Relaxed surfaces of SrCu2O4 (Fmmm)

Miller indices refer to the conventional cell with roughly a = 5.3 Å, b = 6.5 Å, c = 11.1 Å. A slab's termination, or an adsorbate's site, needn't be the most stable one. Unless it was free, the lattice is the bulk crystal's, which may come from another functional.

A (011) slab (8 Cu, 16 O and 4 Sr atoms), relaxed in r2SCAN+rVV10:
28
Lattice="5.2873 0 0 0 6.4412 0 0 0 25.0602" pbc="T T F"
O 1.339 0.472 7.9
O 3.949 0.472 7.9
Cu 0 1.604 8.296
Cu 2.644 1.622 8.362
Sr 2.644 4.883 8.498
O 1.301 2.777 8.787
O 3.986 2.777 8.787
O 1.33 5.295 10.635
O 3.958 5.295 10.635
Sr 0 3.161 11.078
Cu 0 6.403 11.175
Cu 2.644 6.408 11.187
O 1.323 1.071 11.723
O 3.964 1.071 11.723
O 1.321 3.624 13.337
O 3.967 3.624 13.337
Cu 0 4.729 13.873
Cu 2.644 4.733 13.885
Sr 2.644 1.535 13.982
O 1.314 5.841 14.425
O 3.973 5.841 14.425
O 1.343 1.918 16.273
O 3.945 1.918 16.273
Sr 0 6.253 16.562
Cu 0 3.073 16.699
Cu 2.644 3.091 16.764
O 1.305 4.223 17.16
O 3.982 4.223 17.16
